Relaxed surfaces of GeO2 (P42/mnm)

Miller indices refer to the conventional cell with roughly a = 4.4 Å, c = 2.9 Å. A slab's termination, or an adsorbate's site, needn't be the most stable one. Unless it was free, the lattice is the bulk crystal's, which may come from another functional.

A (110) slab with CO added as an adsorbate (1 C, 18 Ge and 37 O atoms), relaxed in r2SCAN with the first 18 atoms held:
56
Lattice="2.8701 6.2375 0 -5.7402 6.2375 0 0 0 22.5576" pbc="T T F"
O -2.876 6.24 5.683
O -0.006 6.24 5.683
O 2.864 6.24 5.682
O -4.313 8.206 6.749
O -1.442 1.968 6.75
O -1.441 4.277 6.756
O 1.429 4.278 6.757
Ge -4.311 6.241 6.754
Ge -1.441 6.241 6.756
Ge 1.43 6.241 6.755
O -1.442 8.205 6.754
O -1.441 10.513 6.752
Ge -0.006 3.123 7.011
Ge -2.876 9.36 7.011
Ge -0.006 9.359 7.012
O -2.878 6.241 8.128
O -0.008 6.242 8.128
O 2.863 6.243 8.128
O -0.008 3.114 8.825
O -2.887 9.353 8.814
O 0.001 9.353 8.814
Ge -1.431 3.117 10.042
Ge 1.416 3.117 10.042
O -4.313 4.991 10.011
O -1.442 4.989 10.019
O 1.426 4.99 10.022
Ge -2.878 6.234 10.017
Ge -0.009 6.234 10.019
Ge 2.862 6.234 10.018
O -4.314 7.481 10.033
O -1.443 7.48 10.023
O 1.428 7.48 10.035
Ge -1.443 9.355 9.995
O -2.866 9.36 11.211
O -0.02 9.36 11.21
O -0.008 3.122 11.268
O -2.876 6.217 11.914
O -0.012 6.219 11.919
O -2.875 12.45 11.917
Ge -2.868 9.345 13.004
Ge -0.017 9.346 13.002
Ge -0.006 3.1 13.129
O -1.477 1.937 13.242
O -4.285 8.179 13.233
O -1.466 4.26 13.285
O 1.459 4.267 13.294
Ge -4.309 6.234 13.271
Ge -1.445 6.216 13.278
Ge 1.426 6.225 13.267
O -1.441 8.185 13.277
O -1.445 10.504 13.296
O -0.008 0.052 14.358
O -2.878 6.229 14.36
O -0.006 6.186 14.361
C -0.012 2.968 15.398
O -0.024 2.887 16.514

A (110) slab with CO added as an adsorbate (1 C, 18 Ge and 37 O atoms), relaxed in r2SCAN with the first 18 atoms held:
56
Lattice="2.8701 6.2375 0 -5.7402 6.2375 0 0 0 22.5576" pbc="T T F"
O -2.876 6.24 5.683
O -0.006 6.24 5.683
O 2.864 6.24 5.682
O -4.313 8.206 6.749
O -1.442 1.968 6.75
O -1.441 4.277 6.756
O 1.429 4.278 6.757
Ge -4.311 6.241 6.754
Ge -1.441 6.241 6.756
Ge 1.43 6.241 6.755
O -1.442 8.205 6.754
O -1.441 10.513 6.752
Ge -0.006 3.123 7.011
Ge -2.876 9.36 7.011
Ge -0.006 9.359 7.012
O -2.878 6.241 8.128
O -0.008 6.242 8.128
O 2.863 6.243 8.128
O -2.878 3.138 8.793
O -0.019 3.127 8.848
O -2.865 9.364 8.836
Ge 1.429 3.121 10.03
O -1.428 5.022 10.042
Ge -2.869 6.237 9.999
Ge 2.856 6.248 9.957
Ge -0.009 6.259 9.994
O -1.449 7.469 10.028
O 1.446 7.462 10.034
Ge -1.5 3.138 10.11
O -4.334 5.04 10.078
O 1.434 5.005 10.076
O -4.326 7.48 10.076
Ge -1.382 9.356 10.1
O -2.869 9.373 11.244
O -0.006 9.352 11.237
O -0.02 3.104 11.288
O -2.851 6.257 11.926
O 0.021 6.27 11.927
O 2.813 6.287 12.054
Ge -2.768 9.283 13.039
Ge -0.004 3.214 13.081
Ge -4.257 6.253 13.105
Ge 1.368 6.11 13.206
O 1.484 4.25 13.348
Ge -1.379 6.356 13.271
O -4.275 8.161 13.254
O -1.361 4.366 13.359
O -1.595 10.638 13.434
O -1.539 8.146 13.48
O -1.005 1.952 13.951
O -2.906 6.014 14.379
O 0.064 6.307 14.377
Ge -2.892 4.071 14.627
O 2.783 6.309 14.611
C -0.311 1.328 14.994
O 0.014 1.875 15.993

A (110) slab with CO added as an adsorbate (1 C, 18 Ge and 37 O atoms), relaxed in r2SCAN with the first 18 atoms held:
56
Lattice="2.8701 6.2375 0 -5.7402 6.2375 0 0 0 22.5576" pbc="T T F"
O -2.876 6.24 5.683
O -0.006 6.24 5.683
O 2.864 6.24 5.682
O -4.313 8.206 6.749
O -1.442 1.968 6.75
O -1.441 4.277 6.756
O 1.429 4.278 6.757
Ge -4.311 6.241 6.754
Ge -1.441 6.241 6.756
Ge 1.43 6.241 6.755
O -1.442 8.205 6.754
O -1.441 10.513 6.752
Ge -0.006 3.123 7.011
Ge -2.876 9.36 7.011
Ge -0.006 9.359 7.012
O -2.878 6.241 8.128
O -0.008 6.242 8.128
O 2.863 6.243 8.128
O -2.868 3.121 8.815
O -0.007 3.12 8.826
O -2.886 9.359 8.815
Ge -1.431 3.122 10.045
Ge 1.416 3.121 10.044
O -4.313 4.997 10.019
O -1.442 4.995 10.027
O 1.427 4.997 10.03
Ge -2.878 6.24 10.019
Ge -0.008 6.24 10.021
Ge 2.863 6.241 10.021
O -4.314 7.485 10.029
O -1.443 7.484 10.02
O 1.428 7.484 10.032
Ge -1.442 9.359 9.998
O -2.865 9.359 11.213
O -0.02 9.36 11.213
O -0.007 3.122 11.269
O -2.878 6.239 11.92
O -0.012 6.241 11.923
O 2.867 6.237 11.923
Ge -2.869 9.359 13.006
Ge -0.016 9.358 13.006
Ge -0.008 3.121 13.133
O -1.473 1.957 13.268
O -1.47 4.279 13.265
O 1.458 4.285 13.27
Ge -4.309 6.247 13.28
Ge -1.447 6.232 13.282
Ge 1.427 6.239 13.272
O -4.286 8.2 13.263
O -1.439 8.201 13.291
O -1.446 10.516 13.292
O -0.008 0.05 14.366
O -2.878 6.241 14.368
O -0.007 6.194 14.367
C -0.005 3.112 15.405
O -0.001 3.1 16.524

A (110) slab with H2O added as an adsorbate (18 Ge, 2 H and 37 O atoms), relaxed in r2SCAN with the first 18 atoms held:
57
Lattice="2.8701 6.2375 0 -5.7402 6.2375 0 0 0 22.5576" pbc="T T F"
O -2.876 6.24 5.683
O -0.006 6.24 5.683
O 2.864 6.24 5.682
O -4.313 8.206 6.749
O -1.442 1.968 6.75
O -1.441 4.277 6.756
O 1.429 4.278 6.757
Ge -4.311 6.241 6.754
Ge -1.441 6.241 6.756
Ge 1.43 6.241 6.755
O -1.442 8.205 6.754
O -1.441 10.513 6.752
Ge -0.006 3.123 7.011
Ge -2.876 9.36 7.011
Ge -0.006 9.359 7.012
O -2.878 6.241 8.128
O -0.008 6.242 8.128
O 2.863 6.243 8.128
O -0.029 3.115 8.818
O -2.859 9.351 8.818
O -0.005 9.352 8.831
Ge 1.427 3.116 9.984
O -4.314 4.997 10.012
O -1.435 5.005 10.044
O 1.422 5.001 10.024
Ge -2.882 6.233 10.005
Ge -0.007 6.238 10.004
Ge 2.866 6.235 9.999
O -4.313 7.476 10.014
Ge -1.474 3.118 10.088
O -1.436 7.47 10.06
O 1.421 7.469 10.054
Ge -1.411 9.359 10.088
O 0.017 3.119 11.206
O -2.903 9.362 11.209
O -2.877 3.137 11.304
O -2.909 6.219 11.909
O -2.857 12.458 11.901
O 0.002 6.212 11.984
Ge -0.002 3.116 13.001
Ge -2.883 9.34 13.006
O -1.402 1.933 13.176
Ge -1.503 6.231 13.18
Ge 1.492 6.253 13.187
O -1.488 8.145 13.188
O -1.373 4.303 13.26
O 1.417 4.291 13.29
Ge -4.322 6.202 13.296
O -4.31 8.197 13.299
O -1.499 10.505 13.258
Ge -0.006 9.349 13.361
O -2.868 6.162 14.358
O 2.844 6.244 14.363
O -0.004 6.282 14.418
H -0.004 7.035 15.036
O 0.016 9.156 15.14
H -2.951 3.773 15.576

A (110) slab (18 Ge and 36 O atoms), relaxed in r2SCAN with the first 18 atoms held:
54
Lattice="2.8701 6.2375 0 -5.7402 6.2375 0 0 0 22.5576" pbc="T T F"
O -2.876 6.24 5.683
O -0.006 6.24 5.683
O 2.864 6.24 5.682
O -4.313 8.206 6.749
O -1.442 1.968 6.75
O -1.441 4.277 6.756
O 1.429 4.278 6.757
Ge -4.311 6.241 6.754
Ge -1.441 6.241 6.756
Ge 1.43 6.241 6.755
O -1.442 8.205 6.754
O -1.441 10.513 6.752
Ge -0.006 3.123 7.011
Ge -2.876 9.36 7.011
Ge -0.006 9.359 7.012
O -2.878 6.241 8.128
O -0.008 6.242 8.128
O 2.863 6.243 8.128
O -0.007 3.119 8.818
O -2.877 9.357 8.818
O -0.007 9.357 8.818
Ge -1.442 3.121 10.024
Ge 1.428 3.121 10.024
O -4.313 4.993 10.022
O -1.443 4.993 10.022
O 1.428 4.994 10.022
Ge -2.878 6.239 10.025
Ge -0.008 6.239 10.025
Ge 2.862 6.239 10.025
O -4.313 7.485 10.027
O -1.443 7.485 10.027
O 1.427 7.485 10.027
Ge -1.443 9.358 10.024
O -0.008 3.122 11.23
O -2.878 9.359 11.23
O -0.008 9.359 11.23
O -2.878 6.236 11.923
O -0.008 6.236 11.923
O 2.862 6.235 11.923
Ge -0.008 3.119 13.036
Ge -2.878 9.356 13.036
Ge -0.008 9.356 13.036
O -1.442 1.963 13.292
O -1.443 4.273 13.296
O 1.427 4.273 13.297
Ge -4.313 6.237 13.295
Ge -1.443 6.237 13.295
Ge 1.427 6.237 13.295
O -4.313 8.201 13.291
O -1.443 8.2 13.292
O -1.443 10.51 13.296
O -2.878 6.238 14.368
O -0.008 6.238 14.368
O 2.862 6.238 14.368
